Relaxed structures from a DFT study of an O vacancy near the interface of orthorhombic Hf0.5Zr0.5O2(100) on amorphous Al2O3

They can include metastable forms and reference structures, such as a clean host or a free molecule. Learned potentials proposed many of the starting structures, and made any amorphous part.

A reaction's end (Al54HHf25O180Zr25, charge +1), relaxed in r2SCAN:
285
Lattice="11.3069 0 0 0.0483 11.343 0 0 0 24.4208" pbc="T T T"
O 6.196 1.593 0.087
O 7.105 3.963 0.051
O 3.619 8.188 0.109
O 7.516 8.703 0.112
O 4.482 10.78 0.09
O 1.391 3.409 0.168
O 4.689 4.482 0.216
O 8.617 6.126 0.154
O 10.075 10.092 0.378
O 8.964 2.178 0.482
O 11.124 6.455 0.517
O 1.801 10.988 0.532
Zr 6.419 11.093 0.927
Zr 4.136 6.389 1.045
Zr 1.904 1.647 1.137
Zr 8.861 4.261 1.141
Zr 11.092 8.329 1.222
Hf 1.07 5.07 1.413
Hf 9.865 0.624 1.541
Hf 5.534 3.042 1.452
Hf 7.54 7.22 1.496
Hf 3.243 9.736 1.453
O 3.781 1.819 1.805
O 8.163 10.949 1.965
O 10.645 4.035 2.068
O 1.538 8.598 2.065
O 5.92 6.173 2.224
O 9.434 7.926 2.417
O 0.403 1.141 2.499
O 2.788 5.643 2.527
O 5.08 10.215 2.468
O 7.3 3.415 2.562
O 6.06 1.216 2.697
O 3.856 8.001 2.729
O 1.624 3.397 2.783
O 8.362 5.676 2.79
O 10.569 10.275 2.856
O 0.364 6.401 3.106
O 7.085 8.541 3.108
O 2.634 10.939 3.125
O 9.381 1.764 3.215
O 4.865 3.938 3.216
Zr 4.339 0.649 3.711
Zr 8.792 9.668 3.696
Zr 11.137 2.897 3.776
Zr 2.103 7.433 3.781
Zr 6.578 5.135 3.856
Hf 7.544 1.85 4.064
Hf 3.059 4.092 4.107
Hf 9.868 6.382 4.066
Hf 5.312 8.663 4.077
Hf 0.794 10.904 4.094
O 3.157 2.026 4.628
O 0.927 8.864 4.649
O 7.701 11.12 4.623
O 9.985 4.346 4.661
O 5.421 6.619 4.696
O 0.135 1.285 5.138
O 2.397 5.83 5.136
O 9.201 8.107 5.095
O 4.674 10.396 5.124
O 6.924 3.538 5.192
O 5.786 1.31 5.364
O 1.29 3.563 5.409
O 8.075 5.846 5.38
O 3.535 8.136 5.38
O 10.35 10.382 5.435
O 8.829 2.029 5.831
O 4.328 4.295 5.845
O 11.105 6.572 5.821
O 6.606 8.855 5.811
O 2.069 11.084 5.846
Zr 1.934 1.795 6.403
Zr 8.737 4.092 6.397
Zr 4.208 6.372 6.399
Zr 10.992 8.639 6.393
Zr 6.497 10.91 6.378
Hf 9.971 0.626 6.722
Hf 5.476 2.876 6.732
Hf 0.944 5.152 6.726
Hf 7.751 7.436 6.705
Hf 3.251 9.705 6.734
O 3.773 1.708 7.294
O 10.564 3.984 7.31
O 6.072 6.267 7.252
O 1.524 8.584 7.3
O 8.31 10.825 7.303
O 2.711 5.666 7.725
O 0.442 1.115 7.759
O 7.248 3.412 7.777
O 9.503 7.965 7.775
O 5.039 10.203 7.804
O 6.138 1.154 8.03
O 8.453 5.673 7.99
O 3.897 7.954 8
O 10.646 10.207 8.043
O 1.59 3.392 8.051
O 9.375 1.769 8.501
O 4.88 3.98 8.486
O 0.346 6.303 8.472
O 7.155 8.525 8.479
O 2.674 10.787 8.518
Zr 4.379 0.58 9.043
Zr 6.626 5.155 8.976
Zr 2.103 7.401 8.988
Zr 11.086 2.883 9.051
Zr 8.842 9.731 9.069
Hf 0.812 10.831 9.307
Hf 7.564 1.865 9.414
Hf 3.079 4.001 9.356
Hf 9.844 6.438 9.362
Hf 5.365 8.601 9.399
O 5.347 6.534 9.825
O 3.151 1.953 9.911
O 0.898 8.8 9.942
O 10.083 4.418 10.037
O 7.695 11.164 9.974
O 2.374 5.728 10.248
O 0.15 1.205 10.33
O 6.954 3.604 10.38
O 9.283 8.174 10.45
O 8.024 5.94 10.547
O 4.716 10.334 10.512
O 5.713 1.351 10.716
O 1.277 3.47 10.722
O 3.475 8.06 10.665
O 10.344 10.447 10.672
O 8.861 2.081 11.147
O 6.673 8.809 11.087
O 4.242 4.199 11.219
H 5.976 6.435 11.164
O 2.058 10.906 11.221
O 11.035 6.645 11.251
Zr 1.887 1.561 11.534
Zr 11.047 8.743 11.649
Zr 8.577 4.228 11.656
Zr 3.89 6.24 11.656
Zr 6.509 10.863 11.729
Hf 0.694 5.023 11.878
Hf 10.005 0.722 12.07
Hf 7.901 7.463 12.08
Hf 3.398 9.562 12.12
Hf 5.34 2.768 12.213
O 5.937 6.402 12.176
O 8.467 10.748 12.634
O 10.398 4.093 12.681
O 2.198 5.993 12.737
O 3.431 1.942 12.765
O 1.462 8.588 12.849
O 0.39 1.622 12.938
O 7.094 3.447 12.987
O 8.387 5.76 13.14
O 6.186 0.961 13.206
O 5.175 9.913 13.192
O 9.528 8.191 13.266
O 10.932 10.359 13.317
O 3.906 7.653 13.354
O 9.425 1.954 13.896
O 1.34 3.887 13.865
Al 5.752 7.732 13.899
O 2.865 10.447 13.91
Al 10.96 2.961 13.969
Al 9.252 9.888 14.04
O 4.385 3.822 14.08
Al 2.08 7.177 14.099
Al 2.872 2.915 14.154
Al 1.207 9.922 14.266
Al 7.929 2.746 14.358
O 0.27 6.414 14.542
Al 6.517 0.301 14.813
Al 7.674 5.758 14.768
O 5.904 6.031 14.769
Al 10.141 7.396 14.839
Al 4.277 9.98 14.978
Al 4.445 5.154 15.198
O 7.979 10.548 15.189
O 2.745 5.82 15.311
O 1.664 8.438 15.333
O 8.124 4.155 15.418
Al 0.961 4.97 15.412
O 5.357 8.54 15.449
O 7.056 1.796 15.492
O 10.197 9.074 15.51
O 2.328 2.186 15.56
O 10.82 3.854 15.601
O 0.832 11.01 15.687
O 8.871 6.647 15.777
O 5.173 11.311 15.789
Al 1.688 0.968 16.529
O 3.315 9.952 16.509
Al 9.383 3.978 16.681
Al 11.131 10 16.706
O 4.431 4.866 16.947
Al 8.297 10.285 16.933
Al 6.147 8.155 16.997
Al 2.308 8.654 16.986
Al 7.352 1.969 17.19
O 1.192 5.225 17.233
O 9.101 2.321 17.301
O 7.879 8.639 17.34
O 6.646 6.458 17.419
Al 2.938 5.645 17.529
O 9.873 10.904 17.491
Al 4.4 11.022 17.475
O 7.343 0.261 17.717
Al 8.566 6.895 17.706
O 2.835 0.663 17.842
O 0.496 1.408 17.777
O 3.154 7.366 17.782
O 6.467 3.222 17.866
Al 5.941 4.853 17.897
O 0.835 9.19 17.886
O 5.363 9.415 17.924
O 9.022 5.09 18
Al 10.137 1.208 18.246
O 10.366 7.179 18.249
Al 0.227 5.859 18.596
O 5.109 0.321 18.978
Al 1.684 1.097 19.183
O 3.142 5.343 19.329
Al 0.089 8.334 19.334
Al 6.931 0.098 19.441
O 1.248 6.985 19.495
Al 5.023 9.214 19.61
O 5.881 4.938 19.663
O 8.003 6.821 19.706
O 10.21 2.124 19.796
O 1.697 2.848 19.764
O 10.871 4.744 19.788
Al 3.088 7.24 19.789
O 3.245 9.201 19.844
O 5.015 7.479 19.88
O 8.795 0.178 20.009
Al 9.061 5.136 19.966
O 0.557 11.201 19.992
O 9.86 8.909 20.143
O 6.825 1.629 20.342
O 4.472 2.836 20.328
O 8.132 3.704 20.317
Al 3.075 3.878 20.267
Al 6.329 6.456 20.338
O 6.437 10.021 20.345
Al 4.486 1.081 20.43
Al 0.102 3.21 20.423
O 2.806 0.542 20.498
Al 6.29 3.38 20.471
Al 8.608 1.978 20.64
Al 2.08 10.247 20.747
Al 10.269 10.605 20.66
O 0.855 8.938 20.982
Al 8.921 7.712 21.143
O 9.323 6.004 21.568
O 3.055 7.175 21.811
O 5.029 0.306 21.961
O 2.531 4.301 21.951
O 7.753 8.72 22.039
O 0.223 2.768 22.132
O 6.437 6.257 22.076
Al 6.343 10.303 22.096
O 6.238 3.518 22.282
O 8.742 2.062 22.405
O 0.472 6.36 22.444
Al 0.283 8.12 22.417
O 2.795 10.11 22.421
O 10.307 10.58 22.412
Al 2.133 5.909 22.646
O 5.308 8.905 22.552
Al 3.605 8.565 22.801
Al 1.8 2.986 22.923
O 9.876 7.998 22.909
Al 3.662 0.155 23.094
Al 6.595 7.785 23.108
Al 10.061 6.008 23.293
O 2.736 1.603 23.392
Al 7.296 2.49 23.397
Al 10.187 2.474 23.419
Al 6.052 4.981 23.399
Al 8.854 9.595 23.406
O 7.446 10.886 23.381
O 10.033 4.23 23.775
O 0.822 8.947 23.838
Al 0.253 10.69 23.821
O 11.145 1.109 24.24
O 5.916 6.688 24.328
O 2.41 5.843 24.378

A reaction's end (Al54HHf25O180Zr25, charge +1), relaxed in r2SCAN:
285
Lattice="11.3069 0 0 0.0483 11.343 0 0 0 24.4208" pbc="T T T"
O 6.196 1.587 0.092
O 7.102 3.962 0.062
O 3.618 8.184 0.105
O 7.51 8.699 0.107
O 4.481 10.772 0.086
O 1.395 3.406 0.169
O 4.685 4.476 0.212
O 8.617 6.123 0.155
O 10.071 10.089 0.374
O 8.943 2.171 0.462
O 11.123 6.451 0.513
O 1.798 10.986 0.527
Zr 6.414 11.089 0.93
Zr 4.135 6.385 1.041
Zr 1.903 1.642 1.139
Zr 8.859 4.261 1.144
Zr 11.088 8.325 1.218
Hf 1.07 5.066 1.412
Hf 9.86 0.622 1.539
Hf 5.533 3.039 1.453
Hf 7.536 7.218 1.494
Hf 3.239 9.733 1.451
O 3.779 1.817 1.804
O 8.159 10.947 1.961
O 10.644 4.027 2.061
O 1.535 8.596 2.06
O 5.918 6.169 2.22
O 9.431 7.926 2.413
O 0.399 1.14 2.496
O 2.787 5.641 2.523
O 5.075 10.215 2.467
O 7.299 3.414 2.565
O 6.058 1.214 2.699
O 3.852 8.001 2.727
O 1.621 3.396 2.785
O 8.36 5.676 2.79
O 10.562 10.278 2.854
O 0.361 6.399 3.101
O 7.08 8.541 3.103
O 2.63 10.94 3.12
O 9.376 1.766 3.207
O 4.864 3.937 3.216
Zr 4.336 0.648 3.712
Zr 8.788 9.665 3.697
Zr 11.132 2.897 3.777
Zr 2.099 7.434 3.779
Zr 6.576 5.134 3.856
Hf 7.542 1.851 4.067
Hf 3.058 4.091 4.106
Hf 9.867 6.38 4.067
Hf 5.309 8.663 4.077
Hf 0.79 10.903 4.092
O 3.156 2.025 4.627
O 0.924 8.864 4.644
O 7.7 11.121 4.623
O 9.983 4.345 4.659
O 5.421 6.621 4.691
O 0.13 1.284 5.136
O 2.395 5.83 5.129
O 9.197 8.105 5.09
O 4.671 10.398 5.125
O 6.921 3.539 5.192
O 5.784 1.313 5.365
O 1.289 3.561 5.409
O 8.075 5.843 5.383
O 3.533 8.137 5.38
O 10.349 10.38 5.435
O 8.826 2.03 5.831
O 4.325 4.297 5.843
O 11.108 6.574 5.818
O 6.602 8.856 5.809
O 2.066 11.085 5.844
Zr 1.933 1.794 6.402
Zr 8.729 4.094 6.407
Zr 4.209 6.375 6.398
Zr 10.99 8.64 6.396
Zr 6.493 10.912 6.378
Hf 9.966 0.624 6.723
Hf 5.477 2.883 6.734
Hf 0.949 5.154 6.718
Hf 7.746 7.432 6.705
Hf 3.246 9.707 6.737
O 6.064 6.267 7.249
O 3.772 1.712 7.297
O 10.564 3.999 7.308
O 1.519 8.593 7.303
O 8.303 10.82 7.306
O 2.714 5.671 7.718
O 0.439 1.115 7.754
O 7.24 3.422 7.775
O 9.501 7.962 7.767
O 5.037 10.207 7.811
O 6.138 1.16 8.028
O 8.432 5.681 8.003
O 3.89 7.967 8.002
O 10.63 10.209 8.048
O 1.595 3.397 8.052
O 9.38 1.785 8.487
O 4.878 3.984 8.492
O 0.355 6.3 8.468
O 7.144 8.516 8.474
O 2.672 10.8 8.521
Zr 4.38 0.59 9.04
Zr 11.086 2.887 9.046
Zr 6.589 5.183 9.013
Zr 2.11 7.393 9.002
Zr 8.82 9.726 9.076
Hf 9.856 6.415 9.342
Hf 0.807 10.822 9.303
Hf 7.57 1.896 9.397
Hf 3.076 4.016 9.357
Hf 5.354 8.597 9.403
O 5.325 6.553 9.823
O 3.17 1.972 9.924
O 0.897 8.799 9.935
O 10.055 4.404 10.014
O 7.719 11.208 9.962
O 2.408 5.735 10.245
O 0.15 1.2 10.325
O 6.984 3.62 10.375
O 9.276 8.133 10.431
O 4.722 10.348 10.533
O 8.027 5.933 10.563
O 5.726 1.374 10.708
O 1.282 3.481 10.721
O 3.484 8.082 10.675
O 10.331 10.431 10.67
O 6.772 8.916 11.037
O 8.872 2.089 11.146
O 4.323 4.233 11.231
O 11.059 6.634 11.239
O 2.057 10.91 11.222
Zr 1.888 1.565 11.525
Zr 4.05 6.276 11.633
Zr 11.04 8.729 11.642
Zr 8.598 4.216 11.666
Zr 6.531 10.898 11.696
Hf 0.763 5.05 11.893
Hf 7.836 7.441 11.966
Hf 10.015 0.723 12.062
Hf 3.393 9.563 12.125
Hf 5.333 2.756 12.228
O 5.874 6.827 12.322
O 8.465 10.785 12.644
O 10.418 4.127 12.678
O 2.285 5.984 12.72
O 3.422 1.962 12.766
O 1.438 8.603 12.837
O 0.398 1.634 12.928
O 7.099 3.417 12.992
O 8.299 5.775 13.137
O 6.119 0.924 13.21
O 9.514 8.188 13.215
O 5.234 9.777 13.205
O 10.932 10.37 13.308
O 3.783 7.72 13.436
H 7.237 8.144 13.759
O 9.444 1.959 13.882
O 1.353 3.897 13.865
Al 5.578 7.743 13.876
O 2.882 10.458 13.909
Al 10.973 2.974 13.954
Al 9.266 9.886 14.018
O 4.405 3.807 14.109
Al 2.081 7.173 14.079
Al 2.876 2.919 14.168
Al 1.212 9.923 14.254
Al 7.944 2.715 14.355
O 0.27 6.4 14.503
Al 6.507 0.26 14.803
Al 7.665 5.693 14.787
O 5.915 6.058 14.781
Al 10.126 7.379 14.785
Al 4.269 9.95 14.99
Al 4.455 5.157 15.206
O 7.963 10.495 15.169
O 2.746 5.811 15.326
O 1.641 8.433 15.326
O 8.137 4.112 15.431
Al 0.964 4.97 15.409
O 7.078 1.747 15.473
O 5.358 8.517 15.466
O 10.194 9.05 15.476
O 2.305 2.183 15.561
O 10.826 3.846 15.598
O 8.844 6.649 15.736
O 0.827 10.999 15.677
O 5.166 11.286 15.787
Al 1.664 0.962 16.529
O 3.309 9.93 16.514
Al 9.403 3.932 16.696
Al 11.126 9.972 16.68
Al 8.289 10.255 16.917
O 4.435 4.862 16.95
Al 6.14 8.13 17.012
Al 2.293 8.636 16.977
Al 7.356 1.942 17.174
O 1.184 5.223 17.229
O 9.102 2.283 17.321
O 7.873 8.613 17.337
O 6.653 6.43 17.424
Al 2.934 5.639 17.518
O 9.864 10.867 17.465
Al 4.391 11.008 17.475
O 7.331 0.232 17.696
Al 8.568 6.877 17.692
O 2.825 0.653 17.834
O 0.472 1.379 17.785
O 6.468 3.203 17.83
O 3.15 7.358 17.779
Al 5.941 4.828 17.901
O 0.827 9.181 17.878
O 5.363 9.403 17.929
O 9.042 5.077 17.985
O 10.36 7.176 18.238
Al 10.114 1.15 18.292
Al 0.221 5.856 18.589
O 5.105 0.321 18.971
Al 1.674 1.09 19.176
O 3.14 5.337 19.323
Al 0.082 8.329 19.325
Al 6.927 0.094 19.421
O 1.244 6.983 19.488
Al 5.03 9.201 19.616
O 5.879 4.913 19.665
O 8.006 6.801 19.704
O 10.225 2.139 19.805
O 1.705 2.845 19.756
O 10.875 4.751 19.794
Al 3.086 7.231 19.782
O 3.251 9.191 19.848
O 8.838 0.193 19.934
O 5.021 7.464 19.873
Al 9.066 5.133 19.968
O 0.552 11.191 19.987
O 9.852 8.901 20.141
O 6.846 1.617 20.333
O 4.477 2.824 20.336
O 8.131 3.705 20.312
Al 3.083 3.873 20.263
Al 6.33 6.434 20.334
O 6.447 10.023 20.34
Al 4.474 1.07 20.425
Al 0.116 3.218 20.425
O 2.797 0.533 20.491
Al 6.295 3.364 20.492
Al 8.623 1.987 20.629
Al 2.079 10.238 20.743
Al 10.274 10.591 20.657
O 0.847 8.935 20.977
Al 8.919 7.702 21.143
O 9.321 5.997 21.573
O 3.053 7.171 21.805
O 2.539 4.299 21.947
O 5.022 0.297 21.953
O 7.749 8.709 22.035
O 0.236 2.774 22.134
O 6.432 6.243 22.073
Al 6.339 10.301 22.092
O 6.257 3.499 22.295
O 8.755 2.054 22.393
O 0.471 6.354 22.44
Al 0.281 8.113 22.414
O 2.791 10.106 22.418
O 10.295 10.579 22.406
O 5.305 8.899 22.539
Al 2.133 5.905 22.642
Al 3.602 8.561 22.797
Al 1.812 2.987 22.925
O 9.874 7.994 22.906
Al 3.66 0.149 23.093
Al 6.59 7.777 23.102
Al 10.061 6.003 23.294
O 2.74 1.599 23.391
Al 7.327 2.475 23.423
Al 10.195 2.473 23.409
Al 6.053 4.968 23.4
Al 8.848 9.589 23.404
O 7.444 10.883 23.374
O 10.03 4.225 23.775
O 0.817 8.946 23.833
Al 0.247 10.688 23.818
O 11.14 1.107 24.239
O 5.915 6.683 24.325
O 2.409 5.839 24.374

A reaction's end (Al54HHf25O180Zr25, charge +1), relaxed in r2SCAN:
285
Lattice="11.3069 0 0 0.0483 11.343 0 0 0 24.4208" pbc="T T T"
O 6.187 1.582 0.089
O 7.1 3.955 0.055
O 3.61 8.178 0.105
O 7.506 8.693 0.108
O 4.48 10.764 0.082
O 1.386 3.399 0.159
O 4.682 4.473 0.218
O 8.616 6.112 0.156
O 10.068 10.079 0.372
O 8.944 2.16 0.467
O 11.121 6.444 0.513
O 1.8 10.979 0.523
Zr 6.412 11.085 0.935
Zr 4.132 6.38 1.046
Zr 1.902 1.638 1.133
Zr 8.858 4.248 1.144
Zr 11.091 8.319 1.222
Hf 1.07 5.059 1.41
Hf 9.86 0.612 1.539
Hf 5.531 3.032 1.454
Hf 7.537 7.21 1.496
Hf 3.241 9.727 1.453
O 3.779 1.808 1.798
O 8.16 10.938 1.961
O 10.646 4.02 2.059
O 1.538 8.588 2.062
O 5.919 6.161 2.223
O 9.434 7.916 2.414
O 0.403 1.13 2.493
O 2.788 5.632 2.525
O 5.078 10.206 2.464
O 7.301 3.404 2.562
O 6.059 1.206 2.698
O 3.855 7.993 2.73
O 1.625 3.388 2.779
O 8.362 5.666 2.788
O 10.568 10.265 2.85
O 0.366 6.392 3.1
O 7.085 8.532 3.105
O 2.635 10.931 3.119
O 9.381 1.757 3.207
O 4.867 3.927 3.216
Zr 4.34 0.637 3.715
Zr 8.793 9.657 3.699
Zr 11.138 2.887 3.774
Zr 2.105 7.423 3.784
Zr 6.58 5.126 3.858
Hf 7.546 1.842 4.067
Hf 3.062 4.082 4.107
Hf 9.87 6.372 4.065
Hf 5.316 8.651 4.082
Hf 0.794 10.894 4.089
O 3.159 2.016 4.622
O 0.936 8.856 4.646
O 7.707 11.114 4.623
O 9.99 4.337 4.652
O 5.426 6.61 4.695
O 0.138 1.275 5.132
O 2.401 5.821 5.136
O 9.207 8.097 5.092
O 4.676 10.388 5.123
O 6.928 3.531 5.192
O 5.789 1.303 5.365
O 1.297 3.552 5.407
O 8.082 5.836 5.377
O 3.547 8.122 5.391
O 10.355 10.371 5.428
O 8.834 2.022 5.827
O 4.334 4.288 5.841
O 11.113 6.562 5.817
O 6.613 8.849 5.805
O 2.073 11.075 5.838
Zr 1.938 1.784 6.399
Zr 8.746 4.088 6.4
Zr 4.221 6.359 6.409
Zr 11.001 8.633 6.396
Zr 6.503 10.903 6.381
Hf 9.974 0.615 6.717
Hf 5.494 2.876 6.736
Hf 0.956 5.147 6.719
Hf 7.761 7.426 6.707
Hf 3.25 9.695 6.738
O 6.079 6.257 7.249
O 3.778 1.721 7.292
O 10.575 3.987 7.297
O 1.532 8.566 7.3
O 8.316 10.814 7.308
O 2.725 5.653 7.732
O 0.446 1.111 7.751
O 7.264 3.411 7.78
O 9.519 7.954 7.774
O 5.043 10.198 7.805
O 6.147 1.153 8.026
O 8.454 5.68 7.988
O 3.889 7.956 8.033
O 10.656 10.199 8.033
O 1.588 3.387 8.055
O 9.396 1.763 8.486
O 4.893 3.983 8.481
O 0.372 6.294 8.468
O 7.16 8.514 8.46
O 2.677 10.81 8.497
Zr 4.378 0.594 9.03
Zr 6.639 5.153 9.001
Zr 2.103 7.4 9.022
Zr 11.079 2.882 9.061
Zr 8.85 9.715 9.075
Hf 3.076 4.01 9.327
Hf 0.815 10.861 9.295
Hf 7.598 1.87 9.413
Hf 9.878 6.397 9.355
Hf 5.379 8.602 9.398
O 5.381 6.541 9.815
O 3.171 1.983 9.918
O 0.954 8.845 9.938
O 10.005 4.374 9.966
O 7.722 11.186 9.968
O 0.179 1.221 10.339
O 2.435 5.733 10.271
O 6.981 3.59 10.389
O 9.317 8.117 10.439
O 4.741 10.348 10.509
O 8.037 5.904 10.563
O 10.302 10.45 10.631
O 5.737 1.35 10.688
O 3.548 8.069 10.739
O 1.302 3.534 10.762
O 6.795 8.903 11.004
O 8.887 2.049 11.161
O 4.355 4.213 11.171
O 11.166 6.629 11.21
O 2.119 10.969 11.171
Zr 1.885 1.619 11.546
Zr 4.164 6.204 11.546
Zr 11.074 8.775 11.65
Zr 8.641 4.189 11.669
Zr 6.537 10.874 11.686
Hf 0.919 5.144 11.963
Hf 7.881 7.452 11.974
Hf 3.361 9.628 12.081
Hf 10.024 0.655 12.164
Hf 5.38 2.743 12.173
O 5.828 6.919 12.381
O 10.494 4.197 12.626
O 8.446 10.748 12.729
O 3.446 2.037 12.758
O 2.52 6.112 12.792
O 1.553 8.592 12.81
O 0.4 1.673 12.96
O 7.099 3.424 12.983
O 8.275 5.762 13.128
O 11.113 10.38 13.096
O 6.087 0.955 13.182
O 9.631 8.106 13.15
O 5.236 9.819 13.183
O 2.832 10.594 13.844
O 9.429 2.041 13.878
Al 10.973 3.04 13.915
O 1.409 3.959 13.863
Al 5.715 7.87 13.894
O 3.827 8.078 14.037
Al 8.607 9.484 14.025
O 4.436 3.897 14.112
Al 2.136 7.28 14.146
Al 2.931 2.976 14.178
Al 1.191 10.014 14.177
Al 7.917 2.759 14.372
O 0.33 6.405 14.446
Al 6.328 0.363 14.809
Al 7.686 5.777 14.793
O 5.931 6.189 14.842
Al 10.206 7.415 14.774
Al 4.134 9.863 14.876
Al 4.473 5.244 15.206
O 1.394 8.517 15.338
O 7.651 10.462 15.271
O 8.095 4.165 15.438
Al 0.984 4.994 15.409
O 2.743 5.86 15.399
O 9.965 9.121 15.418
H 6.533 9.362 15.424
O 7.02 1.788 15.481
O 5.787 8.705 15.544
O 2.347 2.248 15.577
O 10.824 3.895 15.559
O 0.78 11.061 15.621
O 4.997 11.278 15.731
O 8.94 6.644 15.755
Al 1.642 1.003 16.475
O 3.325 9.763 16.458
Al 11.069 9.976 16.561
Al 9.401 3.98 16.658
O 4.462 4.909 16.951
Al 2.179 8.615 16.97
Al 8.289 10.279 16.959
Al 7.348 1.96 17.182
O 1.162 5.217 17.238
Al 6.222 8.092 17.213
O 9.095 2.318 17.252
O 7.924 8.626 17.443
Al 4.332 10.937 17.433
O 9.866 10.928 17.419
Al 2.92 5.641 17.493
O 6.707 6.404 17.459
O 7.328 0.259 17.723
O 0.488 1.461 17.744
Al 8.628 6.858 17.717
O 2.756 0.535 17.776
O 3.08 7.363 17.778
O 0.73 9.204 17.842
O 6.451 3.19 17.876
Al 5.943 4.818 17.921
O 9.056 5.062 18
O 5.336 9.379 17.952
Al 10.139 1.215 18.197
O 10.372 7.155 18.257
Al 0.225 5.835 18.622
O 5.058 0.285 18.941
Al 1.658 1.063 19.141
O 3.112 5.328 19.307
Al 0.056 8.339 19.321
Al 6.895 0.086 19.436
O 1.222 6.992 19.507
Al 4.984 9.216 19.645
O 1.685 2.817 19.744
O 5.858 4.918 19.68
O 8.004 6.784 19.723
O 10.18 2.101 19.765
O 10.868 4.722 19.814
Al 3.058 7.224 19.775
O 5.018 7.464 19.84
O 3.215 9.177 19.849
O 8.755 0.151 20.017
Al 9.056 5.109 19.993
O 0.524 11.191 19.959
O 9.831 8.893 20.14
O 6.788 1.61 20.337
O 4.448 2.818 20.32
O 8.111 3.68 20.31
Al 3.051 3.862 20.251
Al 6.321 6.435 20.347
O 6.41 10.015 20.347
Al 4.463 1.061 20.406
Al 0.088 3.167 20.41
O 2.783 0.519 20.455
Al 6.266 3.359 20.488
Al 8.583 1.949 20.629
Al 2.053 10.24 20.741
Al 10.243 10.592 20.654
O 0.823 8.945 20.977
Al 8.912 7.692 21.157
O 9.311 5.98 21.587
O 3.046 7.162 21.799
O 5.001 0.29 21.945
O 2.509 4.288 21.936
O 7.735 8.704 22.035
O 0.211 2.736 22.119
O 6.415 6.244 22.081
Al 6.325 10.298 22.099
O 6.229 3.5 22.292
O 8.732 2.047 22.393
O 0.464 6.352 22.44
Al 0.27 8.11 22.412
O 2.778 10.104 22.411
O 10.294 10.575 22.406
O 5.288 8.891 22.535
Al 2.124 5.896 22.64
Al 3.584 8.555 22.799
Al 1.786 2.972 22.913
O 9.864 7.99 22.899
Al 3.649 0.142 23.096
Al 6.579 7.777 23.109
Al 10.059 5.991 23.301
O 2.726 1.592 23.38
Al 7.301 2.474 23.411
Al 10.176 2.456 23.41
Al 6.043 4.966 23.405
Al 8.841 9.586 23.403
O 7.433 10.876 23.376
O 10.031 4.211 23.774
O 0.813 8.936 23.831
Al 0.244 10.679 23.816
O 11.136 1.097 24.238
O 5.911 6.68 24.331
O 2.408 5.832 24.371
